Relaxed structures from a DFT study of SiCl3F adsorbed on Si-terminated tetragonal WSi2(112)

They can include metastable forms and reference structures, such as a clean host or a free molecule. Learned potentials proposed many of the starting structures, and made any amorphous part.

A slab (Cl3FSi61W24), relaxed in rev-vdW-DF2 with the first 48 atoms held:
89
Lattice="12.8777 0 0 -3.2607 9.6582 0 0 0 27.5" pbc="T T F"
Si 3.079 3.092 6
Si 9.518 3.092 6
Si -0.154 6.311 6
Si 6.285 6.311 6
Si 3.051 9.531 6
Si 9.49 9.531 6
Si 5.51 2.3 6.67
Si 11.949 2.3 6.67
Si 2.276 5.519 6.67
Si 8.715 5.519 6.67
Si -0.957 8.739 6.67
Si 5.482 8.739 6.67
W 1.479 1.485 7.322
W 7.918 1.485 7.322
W 4.685 4.705 7.322
W 11.124 4.705 7.322
W 1.451 7.924 7.322
W 7.89 7.924 7.322
Si 3.887 0.671 7.973
Si 10.326 0.671 7.973
Si 0.654 3.89 7.973
Si 7.093 3.89 7.973
Si 3.86 7.109 7.973
Si 10.299 7.109 7.973
Si 3.085 3.098 8.643
Si 9.524 3.098 8.643
Si -0.148 6.317 8.643
Si 6.29 6.317 8.643
Si 3.057 9.537 8.643
Si 9.496 9.537 8.643
W 5.493 2.283 9.294
W 11.932 2.283 9.294
W 2.26 5.503 9.294
W 8.699 5.503 9.294
W -0.973 8.722 9.294
W 5.465 8.722 9.294
Si 1.462 1.468 9.946
Si 7.901 1.468 9.946
Si 4.668 4.688 9.946
Si 11.107 4.688 9.946
Si 1.435 7.907 9.946
Si 7.874 7.907 9.946
Si 3.893 0.676 10.616
Si 10.332 0.676 10.616
Si 0.66 3.896 10.616
Si 7.099 3.896 10.616
Si 3.866 7.115 10.616
Si 10.304 7.115 10.616
W 3.076 3.09 11.272
W 9.516 3.089 11.271
W -0.156 6.309 11.27
W 6.282 6.31 11.27
W 3.05 9.528 11.273
W 9.488 9.529 11.27
Si 5.503 2.301 11.87
Si 11.943 2.299 11.883
Si 2.271 5.518 11.882
Si 8.712 5.519 11.881
Si -0.963 8.737 11.882
Si 5.478 8.737 11.884
Si 1.464 1.456 12.764
Si 7.907 1.455 12.759
Si 4.67 4.676 12.767
Si 11.109 4.675 12.765
Si 1.436 7.894 12.761
Si 7.877 7.896 12.762
W 3.916 0.703 13.173
W 10.356 0.703 13.179
W 0.684 3.923 13.178
W 7.124 3.925 13.169
W 3.891 7.142 13.179
W 10.328 7.142 13.178
Si 3.088 3.051 13.891
Si 9.524 3.055 13.887
Si -0.146 6.273 13.886
Si 6.296 6.272 13.884
Si 3.057 9.486 13.892
Si 9.5 9.492 13.886
Si -0.738 2.221 14.39
Si 5.713 2.213 14.355
Si 2.467 5.439 14.388
Si 8.9 5.444 14.389
Si -0.761 8.66 14.389
Si 5.675 8.658 14.394
Cl 5.27 5.115 17.257
Cl 7.943 3.119 17.586
Cl 4.86 1.843 17.753
Si 6.026 3.46 18.157
F 6.01 3.696 19.726

A slab (Cl3FSi61W24), relaxed in rev-vdW-DF2 with the first 48 atoms held:
89
Lattice="12.8777 0 0 -3.2607 9.6582 0 0 0 27.5" pbc="T T F"
Si 3.079 3.092 6
Si 9.518 3.092 6
Si -0.154 6.311 6
Si 6.285 6.311 6
Si 3.051 9.531 6
Si 9.49 9.531 6
Si 5.51 2.3 6.67
Si 11.949 2.3 6.67
Si 2.276 5.519 6.67
Si 8.715 5.519 6.67
Si -0.957 8.739 6.67
Si 5.482 8.739 6.67
W 1.479 1.485 7.322
W 7.918 1.485 7.322
W 4.685 4.705 7.322
W 11.124 4.705 7.322
W 1.451 7.924 7.322
W 7.89 7.924 7.322
Si 3.887 0.671 7.973
Si 10.326 0.671 7.973
Si 0.654 3.89 7.973
Si 7.093 3.89 7.973
Si 3.86 7.109 7.973
Si 10.299 7.109 7.973
Si 3.085 3.098 8.643
Si 9.524 3.098 8.643
Si -0.148 6.317 8.643
Si 6.29 6.317 8.643
Si 3.057 9.537 8.643
Si 9.496 9.537 8.643
W 5.493 2.283 9.294
W 11.932 2.283 9.294
W 2.26 5.503 9.294
W 8.699 5.503 9.294
W -0.973 8.722 9.294
W 5.465 8.722 9.294
Si 1.462 1.468 9.946
Si 7.901 1.468 9.946
Si 4.668 4.688 9.946
Si 11.107 4.688 9.946
Si 1.435 7.907 9.946
Si 7.874 7.907 9.946
Si 3.893 0.676 10.616
Si 10.332 0.676 10.616
Si 0.66 3.896 10.616
Si 7.099 3.896 10.616
Si 3.866 7.115 10.616
Si 10.304 7.115 10.616
W 3.078 3.089 11.271
W 9.516 3.09 11.271
W -0.156 6.309 11.268
W 6.282 6.309 11.27
W 3.05 9.528 11.272
W 9.488 9.529 11.27
Si 5.505 2.297 11.883
Si 11.943 2.3 11.883
Si 2.269 5.521 11.874
Si 8.711 5.518 11.883
Si -0.961 8.737 11.881
Si 5.478 8.739 11.881
Si 1.463 1.455 12.761
Si 7.904 1.456 12.765
Si 4.674 4.674 12.757
Si 11.109 4.677 12.769
Si 1.437 7.895 12.768
Si 7.875 7.895 12.763
W 3.917 0.702 13.179
W 10.356 0.704 13.178
W 0.685 3.923 13.173
W 7.122 3.923 13.178
W 3.892 7.143 13.176
W 10.327 7.144 13.174
Si 3.085 3.046 13.887
Si 9.527 3.057 13.888
Si -0.145 6.274 13.88
Si 6.293 6.274 13.886
Si 3.06 9.491 13.889
Si 9.498 9.494 13.886
Si -0.738 2.226 14.391
Si 5.704 2.219 14.391
Si 2.489 5.425 14.366
Si 8.894 5.452 14.392
Si -0.775 8.662 14.386
Si 5.673 8.661 14.388
Cl -1.294 5.373 17.257
Cl 1.319 7.441 17.436
Cl 1.77 4.148 17.764
Si 0.514 5.704 18.118
F 0.31 5.832 19.686

A slab (Cl3FSi61W24), relaxed in rev-vdW-DF2 with the first 48 atoms held:
89
Lattice="12.8777 0 0 -3.2607 9.6582 0 0 0 27.5" pbc="T T F"
Si 3.079 3.092 6
Si 9.518 3.092 6
Si -0.154 6.311 6
Si 6.285 6.311 6
Si 3.051 9.531 6
Si 9.49 9.531 6
Si 5.51 2.3 6.67
Si 11.949 2.3 6.67
Si 2.276 5.519 6.67
Si 8.715 5.519 6.67
Si -0.957 8.739 6.67
Si 5.482 8.739 6.67
W 1.479 1.485 7.322
W 7.918 1.485 7.322
W 4.685 4.705 7.322
W 11.124 4.705 7.322
W 1.451 7.924 7.322
W 7.89 7.924 7.322
Si 3.887 0.671 7.973
Si 10.326 0.671 7.973
Si 0.654 3.89 7.973
Si 7.093 3.89 7.973
Si 3.86 7.109 7.973
Si 10.299 7.109 7.973
Si 3.085 3.098 8.643
Si 9.524 3.098 8.643
Si -0.148 6.317 8.643
Si 6.29 6.317 8.643
Si 3.057 9.537 8.643
Si 9.496 9.537 8.643
W 5.493 2.283 9.294
W 11.932 2.283 9.294
W 2.26 5.503 9.294
W 8.699 5.503 9.294
W -0.973 8.722 9.294
W 5.465 8.722 9.294
Si 1.462 1.468 9.946
Si 7.901 1.468 9.946
Si 4.668 4.688 9.946
Si 11.107 4.688 9.946
Si 1.435 7.907 9.946
Si 7.874 7.907 9.946
Si 3.893 0.676 10.616
Si 10.332 0.676 10.616
Si 0.66 3.896 10.616
Si 7.099 3.896 10.616
Si 3.866 7.115 10.616
Si 10.304 7.115 10.616
W 3.078 3.089 11.271
W 9.516 3.09 11.271
W -0.156 6.309 11.268
W 6.282 6.309 11.271
W 3.05 9.528 11.271
W 9.488 9.529 11.27
Si 5.505 2.297 11.883
Si 11.943 2.3 11.882
Si 2.269 5.521 11.874
Si 8.711 5.518 11.882
Si -0.961 8.737 11.881
Si 5.478 8.739 11.881
Si 1.463 1.455 12.761
Si 7.904 1.457 12.765
Si 4.674 4.674 12.757
Si 11.108 4.677 12.769
Si 1.436 7.894 12.768
Si 7.875 7.895 12.763
W 3.917 0.702 13.179
W 10.356 0.704 13.178
W 0.685 3.923 13.173
W 7.122 3.923 13.178
W 3.892 7.143 13.176
W 10.327 7.144 13.174
Si 3.085 3.046 13.887
Si 9.527 3.058 13.888
Si -0.145 6.273 13.88
Si 6.292 6.274 13.886
Si 3.06 9.491 13.888
Si 9.498 9.494 13.886
Si -0.738 2.226 14.39
Si 5.704 2.218 14.391
Si 2.49 5.424 14.367
Si 8.891 5.454 14.391
Si -0.775 8.662 14.387
Si 5.672 8.662 14.388
Cl -1.362 5.281 17.243
Cl 1.256 7.335 17.468
Cl 1.696 4.036 17.741
Si 0.444 5.59 18.116
F 0.233 5.691 19.686

A slab (Cl3FSi61W24), relaxed in rev-vdW-DF2 with the first 48 atoms held:
89
Lattice="12.8777 0 0 -3.2607 9.6582 0 0 0 27.5" pbc="T T F"
Si 3.079 3.092 6
Si 9.518 3.092 6
Si -0.154 6.311 6
Si 6.285 6.311 6
Si 3.051 9.531 6
Si 9.49 9.531 6
Si 5.51 2.3 6.67
Si 11.949 2.3 6.67
Si 2.276 5.519 6.67
Si 8.715 5.519 6.67
Si -0.957 8.739 6.67
Si 5.482 8.739 6.67
W 1.479 1.485 7.322
W 7.918 1.485 7.322
W 4.685 4.705 7.322
W 11.124 4.705 7.322
W 1.451 7.924 7.322
W 7.89 7.924 7.322
Si 3.887 0.671 7.973
Si 10.326 0.671 7.973
Si 0.654 3.89 7.973
Si 7.093 3.89 7.973
Si 3.86 7.109 7.973
Si 10.299 7.109 7.973
Si 3.085 3.098 8.643
Si 9.524 3.098 8.643
Si -0.148 6.317 8.643
Si 6.29 6.317 8.643
Si 3.057 9.537 8.643
Si 9.496 9.537 8.643
W 5.493 2.283 9.294
W 11.932 2.283 9.294
W 2.26 5.503 9.294
W 8.699 5.503 9.294
W -0.973 8.722 9.294
W 5.465 8.722 9.294
Si 1.462 1.468 9.946
Si 7.901 1.468 9.946
Si 4.668 4.688 9.946
Si 11.107 4.688 9.946
Si 1.435 7.907 9.946
Si 7.874 7.907 9.946
Si 3.893 0.676 10.616
Si 10.332 0.676 10.616
Si 0.66 3.896 10.616
Si 7.099 3.896 10.616
Si 3.866 7.115 10.616
Si 10.304 7.115 10.616
W 3.077 3.09 11.271
W 9.517 3.089 11.271
W -0.156 6.309 11.27
W 6.282 6.309 11.268
W 3.049 9.529 11.27
W 9.489 9.528 11.272
Si 5.504 2.299 11.883
Si 11.944 2.297 11.883
Si 2.272 5.518 11.883
Si 8.708 5.521 11.874
Si -0.961 8.739 11.881
Si 5.477 8.737 11.881
Si 1.465 1.456 12.765
Si 7.902 1.455 12.761
Si 4.67 4.677 12.769
Si 11.113 4.674 12.757
Si 1.437 7.895 12.763
Si 7.876 7.895 12.767
W 3.917 0.704 13.178
W 10.356 0.702 13.179
W 0.684 3.923 13.178
W 7.124 3.923 13.173
W 3.889 7.144 13.174
W 10.331 7.143 13.176
Si 9.524 3.046 13.887
Si 3.088 3.057 13.888
Si -0.146 6.274 13.886
Si 6.294 6.273 13.88
Si 3.059 9.494 13.886
Si 9.499 9.491 13.889
Si -0.736 2.219 14.391
Si 5.701 2.226 14.391
Si 8.927 5.425 14.366
Si 2.455 5.452 14.392
Si -0.767 8.662 14.388
Si 5.664 8.662 14.387
Cl 5.155 5.376 17.258
Cl 7.771 7.436 17.451
Cl 8.218 4.14 17.757
Si 6.964 5.697 18.121
F 6.76 5.813 19.69
